Relaxed structures: P63/mmc WSe2(0001) on P63/mmc SrAgP(0001)

7 cells of WSe2(0001) on 4 of SrAgP(0001), with [41-50] along [11-20]; the film is strained by +0.7% and +0.7% in the plane and +0.0% along its normal. The learned potential PET-MAD placed the film on the substrate, for up to three pairs of terminations. DFT then relaxed up to 6 Å on each side of the interface, with the rest of the substrate held and the rest of the film rigid, and the same atoms of each slab alone.

The interface (24 Ag, 24 P, 56 Se, 24 Sr and 28 W atoms), relaxed in r2SCAN+rVV10:
156
Lattice="-8.7879 0 0 4.394 -7.6106 0 0 0 64" pbc="T T F"
Sr -4.307 -7.558 7.127
Sr -6.504 -3.753 7.127
Ag -0.117 -5.142 8.579
Ag -2.314 -1.337 8.579
P 2.198 -6.341 8.653
P 0.001 -2.536 8.653
Ag -4.31 -5.025 8.867
Ag -6.507 -1.219 8.867
P -2.231 -6.36 9.015
P -4.428 -2.555 9.015
Sr 0.043 -7.587 10.816
Sr -2.154 -3.782 10.816
Sr 2.164 -3.825 10.877
Sr -0.033 -0.02 10.877
Ag -2.197 -6.342 12.905
Ag 2.197 -6.342 12.905
P -4.394 -5.074 12.905
P 0 -5.074 12.905
Ag -4.394 -2.537 12.905
Ag 0 -2.537 12.905
P -6.591 -1.268 12.905
P -2.197 -1.268 12.905
Sr -2.197 -3.805 14.968
Sr 2.197 -3.805 14.968
Sr -4.394 0 14.968
Sr 0 0 14.968
P -2.197 -6.342 17.031
P 2.197 -6.342 17.031
Ag -4.394 -5.074 17.031
Ag 0 -5.074 17.031
P -4.394 -2.537 17.031
P 0 -2.537 17.031
Ag -6.591 -1.268 17.031
Ag -2.197 -1.268 17.031
Sr -2.197 -3.805 19.093
Sr 2.197 -3.805 19.093
Sr -4.394 0 19.093
Sr 0 0 19.093
Ag -2.197 -6.342 21.156
Ag 2.197 -6.342 21.156
P -4.394 -5.074 21.156
P 0 -5.074 21.156
Ag -4.394 -2.537 21.156
Ag 0 -2.537 21.156
P -6.591 -1.268 21.156
P -2.197 -1.268 21.156
Sr -2.197 -3.805 23.219
Sr 2.197 -3.805 23.219
Sr -4.394 0 23.219
Sr 0 0 23.219
P -2.197 -6.342 25.282
P 2.197 -6.342 25.282
Ag -4.394 -5.074 25.282
Ag 0 -5.074 25.282
P -4.394 -2.537 25.282
P 0 -2.537 25.282
Ag -6.591 -1.268 25.282
Ag -2.197 -1.268 25.282
Sr 0.052 -7.602 27.346
Sr -2.155 -3.788 27.352
Sr 2.166 -3.837 27.413
Sr -0.052 -0.018 27.409
P -6.538 -1.26 29.187
Ag -2.277 -6.384 29.338
P -4.347 -5.063 29.268
P 0.008 -5.095 29.442
Ag -4.455 -2.594 29.389
P -2.205 -1.281 29.49
Ag 2.284 -6.272 29.636
Ag 0.099 -2.443 29.585
Sr -2.161 -3.854 31.202
Sr -4.54 -0.046 31.173
Se -4.326 -6.776 33.771
Se -1.19 -5.71 33.796
Se 1.956 -4.611 33.769
Se -3.744 -3.507 33.833
Se -0.544 -2.426 33.782
Se -6.217 -1.341 33.793
Se -3.032 -0.261 33.846
W -1.812 -3.872 35.445
W 1.329 -2.81 35.444
W -2.471 -7.146 35.453
W 0.711 -6.032 35.456
W -4.974 -4.993 35.456
W -4.346 -1.691 35.473
W -1.144 -0.619 35.459
Se -4.323 -6.779 37.134
Se -1.191 -5.691 37.099
Se 1.95 -4.603 37.126
Se -3.702 -3.521 37.105
Se -0.551 -2.444 37.111
Se -6.226 -1.343 37.119
Se -3.053 -0.249 37.111
Se -2.442 -7.142 40.336
Se 0.697 -6.054 40.336
Se -4.953 -4.967 40.336
Se -1.814 -3.88 40.336
Se 1.324 -2.793 40.336
Se -4.325 -1.706 40.336
Se -1.187 -0.618 40.336
W -4.325 -6.779 41.996
W -1.186 -5.691 41.996
W 1.952 -4.604 41.996
W -3.697 -3.517 41.996
W -0.559 -2.43 41.996
W -6.208 -1.342 41.996
W -3.069 -0.255 41.996
Se -2.443 -7.142 43.656
Se 0.696 -6.054 43.656
Se -4.953 -4.967 43.656
Se -1.815 -3.88 43.656
Se 1.324 -2.793 43.656
Se -4.326 -1.706 43.656
Se -1.187 -0.618 43.656
Se -4.323 -6.781 46.882
Se -1.184 -5.694 46.882
Se 1.955 -4.606 46.882
Se -3.695 -3.519 46.882
Se -0.556 -2.432 46.882
Se -6.206 -1.345 46.882
Se -3.067 -0.258 46.882
W -2.44 -7.143 48.54
W 0.699 -6.056 48.54
W -4.951 -4.969 48.54
W -1.812 -3.882 48.54
W 1.326 -2.795 48.54
W -4.323 -1.707 48.54
W -1.185 -0.62 48.54
Se -4.322 -6.78 50.199
Se -1.183 -5.693 50.199
Se 1.955 -4.606 50.199
Se -3.694 -3.519 50.199
Se -0.556 -2.431 50.199
Se -6.205 -1.344 50.199
Se -3.066 -0.257 50.199
Se -2.445 -7.14 53.519
Se 0.693 -6.053 53.519
Se -4.956 -4.965 53.519
Se -1.817 -3.878 53.519
Se 1.321 -2.791 53.519
Se -4.328 -1.704 53.519
Se -1.19 -0.616 53.519
W -4.329 -6.777 55.172
W -1.19 -5.689 55.172
W 1.949 -4.602 55.172
W -3.701 -3.515 55.172
W -0.562 -2.428 55.172
W -6.212 -1.34 55.172
W -3.073 -0.253 55.172
Se -2.445 -7.138 56.828
Se 0.694 -6.051 56.828
Se -4.955 -4.963 56.828
Se -1.817 -3.876 56.828
Se 1.322 -2.789 56.828
Se -4.328 -1.702 56.828
Se -1.189 -0.614 56.828

The strained slab of P63/mmc WSe2(0001) alone (56 Se and 28 W atoms), relaxed in r2SCAN+rVV10:
84
Lattice="-8.7879 0 0 4.394 -7.6106 0 0 0 38.4" pbc="T T F"
Se -4.287 -6.755 7.66
Se -1.148 -5.668 7.66
Se 1.991 -4.581 7.66
Se -3.659 -3.494 7.66
Se -0.52 -2.407 7.66
Se -6.17 -1.319 7.66
Se -3.031 -0.232 7.66
W -2.404 -7.118 9.318
W 0.734 -6.03 9.318
W -4.915 -4.943 9.318
W -1.777 -3.856 9.318
W 1.362 -2.769 9.318
W -4.287 -1.682 9.318
W -1.149 -0.594 9.318
Se -4.286 -6.756 10.976
Se -1.148 -5.669 10.976
Se 1.991 -4.581 10.976
Se -3.659 -3.494 10.976
Se -0.52 -2.407 10.976
Se -6.17 -1.32 10.976
Se -3.031 -0.232 10.976
Se -2.406 -7.13 14.267
Se 0.732 -6.043 14.267
Se -4.917 -4.956 14.267
Se -1.778 -3.868 14.267
Se 1.36 -2.781 14.267
Se -4.289 -1.694 14.267
Se -1.151 -0.607 14.267
W -4.289 -6.767 15.927
W -1.151 -5.68 15.927
W 1.988 -4.593 15.927
W -3.661 -3.505 15.927
W -0.523 -2.418 15.927
W -6.172 -1.331 15.927
W -3.034 -0.244 15.927
Se -2.407 -7.13 17.587
Se 0.732 -6.043 17.587
Se -4.918 -4.956 17.587
Se -1.779 -3.868 17.587
Se 1.36 -2.781 17.587
Se -4.29 -1.694 17.587
Se -1.151 -0.607 17.587
Se -4.287 -6.769 20.813
Se -1.148 -5.682 20.813
Se 1.99 -4.595 20.813
Se -3.659 -3.508 20.813
Se -0.52 -2.42 20.813
Se -6.17 -1.333 20.813
Se -3.031 -0.246 20.813
W -2.404 -7.132 22.471
W 0.734 -6.045 22.471
W -4.915 -4.957 22.471
W -1.777 -3.87 22.471
W 1.362 -2.783 22.471
W -4.287 -1.696 22.471
W -1.149 -0.609 22.471
Se -4.286 -6.769 24.13
Se -1.147 -5.681 24.13
Se 1.991 -4.594 24.13
Se -3.658 -3.507 24.13
Se -0.52 -2.42 24.13
Se -6.169 -1.333 24.13
Se -3.031 -0.245 24.13
Se -2.409 -7.128 27.45
Se 0.729 -6.041 27.45
Se -4.92 -4.954 27.45
Se -1.782 -3.866 27.45
Se 1.357 -2.779 27.45
Se -4.293 -1.692 27.45
Se -1.154 -0.605 27.45
W -4.293 -6.765 29.103
W -1.154 -5.678 29.103
W 1.984 -4.59 29.103
W -3.665 -3.503 29.103
W -0.526 -2.416 29.103
W -6.176 -1.329 29.103
W -3.037 -0.242 29.103
Se -2.409 -7.126 30.759
Se 0.73 -6.039 30.759
Se -4.92 -4.952 30.759
Se -1.781 -3.864 30.759
Se 1.358 -2.777 30.759
Se -4.292 -1.69 30.759
Se -1.153 -0.603 30.759

The interface (24 Ag, 24 P, 56 Se, 24 Sr and 28 W atoms), relaxed in r2SCAN+rVV10:
156
Lattice="-8.7879 0 0 4.394 -7.6106 0 0 0 64" pbc="T T F"
Ag 0.385 -4.852 6.55
Ag -1.812 -1.047 6.55
P 2.133 -6.38 7.169
P -0.064 -2.574 7.169
Sr 2.095 -3.865 8.859
Sr -0.101 -0.06 8.859
Sr 0.096 -7.555 8.953
Sr -2.101 -3.749 8.953
Ag -2.211 -6.35 10.88
P -4.377 -5.064 10.918
Ag -4.408 -2.545 10.88
P -6.574 -1.258 10.918
Ag 2.224 -6.329 10.963
P -0.011 -5.08 11.016
Ag 0.027 -2.523 10.963
P -2.208 -1.274 11.016
Sr -2.197 -3.805 13.004
Sr 2.197 -3.805 13.004
Sr -4.394 0 13.004
Sr 0 0 13.004
P -2.197 -6.342 15.066
P 2.197 -6.342 15.066
Ag -4.394 -5.074 15.066
Ag 0 -5.074 15.066
P -4.394 -2.537 15.066
P 0 -2.537 15.066
Ag -6.591 -1.268 15.066
Ag -2.197 -1.268 15.066
Sr -2.197 -3.805 17.129
Sr 2.197 -3.805 17.129
Sr -4.394 0 17.129
Sr 0 0 17.129
Ag -2.197 -6.342 19.192
Ag 2.197 -6.342 19.192
P -4.394 -5.074 19.192
P 0 -5.074 19.192
Ag -4.394 -2.537 19.192
Ag 0 -2.537 19.192
P -6.591 -1.268 19.192
P -2.197 -1.268 19.192
Sr -2.197 -3.805 21.255
Sr 2.197 -3.805 21.255
Sr -4.394 0 21.255
Sr 0 0 21.255
P -2.197 -6.342 23.318
P 2.197 -6.342 23.318
Ag -4.394 -5.074 23.318
Ag 0 -5.074 23.318
P -4.394 -2.537 23.318
P 0 -2.537 23.318
Ag -6.591 -1.268 23.318
Ag -2.197 -1.268 23.318
Sr -2.197 -3.805 25.381
Sr 2.197 -3.805 25.381
Sr -4.394 0 25.381
Sr 0 0 25.381
P -4.406 -5.085 27.348
P -6.603 -1.278 27.355
Ag -2.176 -6.329 27.5
Ag 2.191 -6.346 27.48
P 0.03 -5.06 27.478
Ag -4.375 -2.528 27.495
Ag -0.009 -2.54 27.48
P -2.168 -1.256 27.484
Sr -4.311 -7.553 29.443
Sr -6.517 -3.75 29.438
Sr -2.277 -3.847 29.489
Sr -4.464 -0.046 29.477
P -2.244 -6.366 31.057
P -4.449 -2.591 31.07
Ag -3.986 -4.854 31.849
Ag -6.175 -1.042 31.781
Se -2.293 -7.59 34.426
Se 0.838 -6.493 34.392
Se -4.81 -5.394 34.407
Se -1.665 -4.304 34.391
Se 1.473 -3.218 34.39
Se -4.169 -2.127 34.419
Se -1.04 -1.054 34.393
W 2.719 -6.856 36.056
W -2.915 -5.758 36.053
W 0.217 -4.675 36.053
W -5.433 -3.571 36.058
W -2.294 -2.499 36.067
W -7.952 -1.418 36.068
W -4.8 -0.328 36.075
Se -2.298 -7.571 37.722
Se 0.846 -6.481 37.719
Se -4.804 -5.397 37.704
Se -1.663 -4.315 37.716
Se 1.471 -3.229 37.716
Se -4.175 -2.139 37.733
Se -1.042 -1.048 37.722
Se 2.728 -6.844 40.962
Se -2.922 -5.757 40.962
Se 0.217 -4.67 40.962
Se -5.432 -3.583 40.962
Se -2.294 -2.495 40.962
Se -7.943 -1.408 40.962
Se -4.805 -0.321 40.962
W -2.294 -7.568 42.622
W 0.845 -6.481 42.622
W -4.804 -5.394 42.622
W -1.666 -4.307 42.622
W 1.473 -3.22 42.622
W -4.177 -2.132 42.622
W -1.038 -1.045 42.622
Se 2.727 -6.844 44.282
Se -2.922 -5.757 44.282
Se 0.217 -4.67 44.282
Se -5.433 -3.583 44.282
Se -2.294 -2.495 44.282
Se -7.944 -1.408 44.282
Se -4.805 -0.321 44.282
Se -2.291 -7.571 47.508
Se 0.847 -6.484 47.508
Se -4.802 -5.396 47.508
Se -1.663 -4.309 47.508
Se 1.475 -3.222 47.508
Se -4.174 -2.135 47.508
Se -1.036 -1.047 47.508
W 2.73 -6.846 49.166
W -2.92 -5.759 49.166
W 0.219 -4.672 49.166
W -5.431 -3.584 49.166
W -2.292 -2.497 49.166
W -7.941 -1.41 49.166
W -4.803 -0.323 49.166
Se -2.291 -7.57 50.825
Se 0.848 -6.483 50.825
Se -4.801 -5.396 50.825
Se -1.663 -4.309 50.825
Se 1.476 -3.221 50.825
Se -4.174 -2.134 50.825
Se -1.035 -1.047 50.825
Se 2.725 -6.842 54.145
Se -2.925 -5.755 54.145
Se 0.214 -4.668 54.145
Se -5.436 -3.581 54.145
Se -2.297 -2.494 54.145
Se -7.946 -1.406 54.145
Se -4.808 -0.319 54.145
W -2.297 -7.567 55.798
W 0.841 -6.479 55.798
W -4.808 -5.392 55.798
W -1.669 -4.305 55.798
W 1.469 -3.218 55.798
W -4.18 -2.13 55.798
W -1.042 -1.043 55.798
Se 2.725 -6.84 57.455
Se -2.924 -5.753 57.455
Se 0.215 -4.666 57.455
Se -5.435 -3.579 57.455
Se -2.296 -2.491 57.455
Se -7.946 -1.404 57.455
Se -4.807 -0.317 57.455
